Relaxed structures: GaTaO4

In GaTaO4, every Ta atom was replaced by V or Sb. Each began in the structure of GaTaO4, and the atoms and the lattice relaxed within its symmetry.

GaTaO4 (P2/c), relaxed in PBEsol+U (VASP):
{"group": "P2/c", "cell": {"a": 4.6, "b": 5.579, "c": 4.971, "beta": 90.51}, "sites": [["Ga", "2e", 0, 0.1616, 0.75], ["O", "4g", 0.2292, 0.1138, 0.4207], ["O", "4g", 0.2718, 0.387, 0.9191], ["Ta", "2f", 0.5, 0.3217, 0.25]]}

GaTaO4 (P2/c), relaxed in OFR2 (VASP):
{"group": "P2/c", "cell": {"a": 4.596, "b": 5.581, "c": 4.97, "beta": 90.56}, "sites": [["Ga", "2e", 0, 0.1618, 0.75], ["O", "4g", 0.2291, 0.1132, 0.4211], ["O", "4g", 0.271, 0.387, 0.9191], ["Ta", "2f", 0.5, 0.3209, 0.25]]}

GaVO4 (P2/c), relaxed in PBEsol+U (VASP):
{"group": "P2/c", "cell": {"a": 4.443, "b": 5.468, "c": 4.801, "beta": 90.75}, "sites": [["Ga", "2e", 0, 0.1718, 0.75], ["O", "4g", 0.2376, 0.1218, 0.0941], ["O", "4g", 0.2765, 0.3889, 0.5696], ["V", "2f", 0.5, 0.3283, 0.25]]}

GaVO4 (P2/c), relaxed in OFR2 (VASP):
{"group": "P2/c", "cell": {"a": 4.436, "b": 5.468, "c": 4.762, "beta": 90.48}, "sites": [["Ga", "2e", 0, 0.1766, 0.75], ["O", "4g", 0.2388, 0.1216, 0.0944], ["O", "4g", 0.2774, 0.3896, 0.5672], ["V", "2f", 0.5, 0.3225, 0.25]]}

GaSbO4 (P2/c), relaxed in HSE06 (our DFT code):
{"group": "P2/c", "cell": {"a": 4.541, "b": 5.551, "c": 5.013, "beta": 90.83}, "sites": [["Ga", "2e", 0, 0.1532, 0.75], ["O", "4g", 0.2294, 0.1113, 0.0792], ["O", "4g", 0.2705, 0.3892, 0.5791], ["Sb", "2f", 0.5, 0.3322, 0.25]]}

GaSbO4 (P2/c), relaxed in PBEsol+U (VASP):
{"group": "P2/c", "cell": {"a": 4.557, "b": 5.568, "c": 5.038, "beta": 90.65}, "sites": [["Ga", "2e", 0, 0.1548, 0.75], ["O", "4g", 0.2296, 0.1074, 0.0766], ["O", "4g", 0.2672, 0.3909, 0.5796], ["Sb", "2f", 0.5, 0.3304, 0.25]]}

GaSbO4 (P2/c), relaxed in OFR2 (VASP):
{"group": "P2/c", "cell": {"a": 4.551, "b": 5.571, "c": 5.037, "beta": 90.62}, "sites": [["Ga", "2e", 0, 0.1546, 0.75], ["O", "4g", 0.2296, 0.1072, 0.0764], ["O", "4g", 0.2665, 0.3907, 0.5799], ["Sb", "2f", 0.5, 0.3303, 0.25]]}

GaVO4 (P2/c), held on the lattice of GaTaO4, relaxed in HSE06 (our DFT code):
{"group": "P2/c", "cell": {"a": 4.596, "b": 5.572, "c": 4.963, "beta": 90.4}, "sites": [["Ga", "2e", 0, 0.1902, 0.75], ["O", "4g", 0.243, 0.1296, 0.3995], ["O", "4g", 0.284, 0.3818, 0.938], ["V", "2f", 0.5, 0.3134, 0.25]]}

GaVO4 (P2/c), held on the lattice of GaTaO4, relaxed in r2SCAN (our DFT code):
{"group": "P2/c", "cell": {"a": 4.594, "b": 5.575, "c": 4.966, "beta": 90.53}, "sites": [["Ga", "2e", 0, 0.1808, 0.75], ["O", "4g", 0.2397, 0.1275, 0.4012], ["O", "4g", 0.2833, 0.3816, 0.9353], ["V", "2f", 0.5, 0.3164, 0.25]]}

GaVO4 (P2/c), held on the lattice of GaTaO4, relaxed in PBEsol+U (VASP):
{"group": "P2/c", "cell": {"a": 4.6, "b": 5.579, "c": 4.971, "beta": 90.51}, "sites": [["Ga", "2e", 0, 0.1726, 0.75], ["O", "4g", 0.237, 0.1274, 0.4017], ["O", "4g", 0.2835, 0.3839, 0.9303], ["V", "2f", 0.5, 0.325, 0.25]]}

GaVO4 (P2/c), held on the lattice of GaTaO4, relaxed in OFR2 (VASP):
{"group": "P2/c", "cell": {"a": 4.596, "b": 5.581, "c": 4.97, "beta": 90.56}, "sites": [["Ga", "2e", 0, 0.1794, 0.75], ["O", "4g", 0.239, 0.1273, 0.4005], ["O", "4g", 0.2841, 0.383, 0.934], ["V", "2f", 0.5, 0.3184, 0.25]]}
